Relaxed structures from a DFT study of La on Hf's site in HfZrO4 (P21)

They can include metastable forms and reference structures, such as a clean host or a free molecule. Learned potentials proposed many of the starting structures, and made any amorphous part.

A periodic cell (Hf15LaO64Zr16, net moment 1 μB), relaxed in DD-RSH-CAM:
96
Lattice="-0.0046 0 10.5321 10.0993 0 5.2652 -0.0023 10.1551 5.266" pbc="T T T"
O 2.3 0.885 2.004
Zr 1.177 2.549 2.49
Zr 3.903 0.057 2.789
O 2.849 3.329 3.396
O 5.238 1.294 3.838
O 0.172 6.3 3.829
O 0.211 1.25 3.852
O 0.165 3.788 4.083
O 7.885 0.738 4.547
O 2.893 0.732 4.585
O 2.846 5.867 4.559
Hf 3.876 2.534 5.109
Hf 1.187 5.048 5.43
O 2.198 3.264 5.977
O 7.265 3.294 5.984
O 2.387 8.171 6.272
O 4.876 6.332 6.446
O 4.88 1.267 6.47
O 9.828 1.341 6.567
O 4.88 3.799 6.699
O 2.181 0.729 7.207
O 7.225 0.702 7.171
O 2.112 5.703 7.224
O 7.238 5.821 7.177
Zr 1.183 2.548 7.721
Zr 6.26 2.536 7.728
Zr 6.202 7.614 7.726
Zr 1.052 7.523 7.799
Zr 3.915 0.046 8.055
Zr 8.931 0.005 8.053
Zr 3.834 5.072 8.054
Zr 8.915 5.06 8.052
O 2.79 8.386 8.499
O 2.858 3.308 8.626
O 7.924 3.265 8.613
O 7.798 8.376 8.631
O 0.042 1.327 8.989
O 5.357 1.291 9.099
O 0.105 6.301 9.132
O 5.189 6.365 9.092
O 5.232 3.842 9.328
O 0.17 8.857 9.342
O 5.159 8.899 9.342
O 0.169 3.8 9.353
O 3.08 0.874 9.732
O 7.943 0.727 9.811
O 7.879 5.82 9.791
O 2.816 5.867 9.803
Hf 8.874 7.57 10.345
Hf 8.928 2.515 10.367
Hf 3.905 2.591 10.364
Hf 3.884 7.592 10.383
Hf 6.241 0.023 10.678
Hf 1.172 5.065 10.711
Hf 6.231 5.075 10.695
Hf 6.229 10.136 10.697
Hf 1.19 10.151 10.69
O 7.26 3.305 11.246
O 7.221 8.348 11.233
O 2.216 8.364 11.248
O 2.222 3.322 11.26
O 4.913 1.308 11.725
O 9.944 1.26 11.689
O 9.912 6.308 11.709
O 4.874 6.353 11.707
O 4.899 3.838 11.976
O 9.918 3.785 11.964
O 9.871 8.777 11.996
O 4.869 8.867 11.971
O 7.24 0.775 12.416
O 2.199 5.849 12.448
O 7.241 5.824 12.431
Zr 6.232 2.557 12.993
Zr 1.148 7.617 12.994
Zr 6.258 7.623 12.983
Zr 8.879 5.031 13.331
Zr 3.84 5.064 13.337
O 7.88 3.3 13.9
O 7.902 8.346 13.889
O 2.748 8.454 14.058
O 5.21 6.355 14.347
O 0.026 8.766 14.472
O 5.213 3.819 14.611
O 5.246 8.899 14.564
O 7.862 5.835 15.075
Hf 8.912 2.512 15.631
Hf 3.983 7.58 15.579
Hf 8.885 7.615 15.638
La 1.249 10.136 15.863
Hf 6.239 5.046 15.975
O 7.241 8.384 16.518
O 9.92 6.365 16.997
O 9.952 3.847 17.231
O 4.886 8.915 17.196
O 9.919 8.889 17.188
Zr 8.87 10.134 18.547
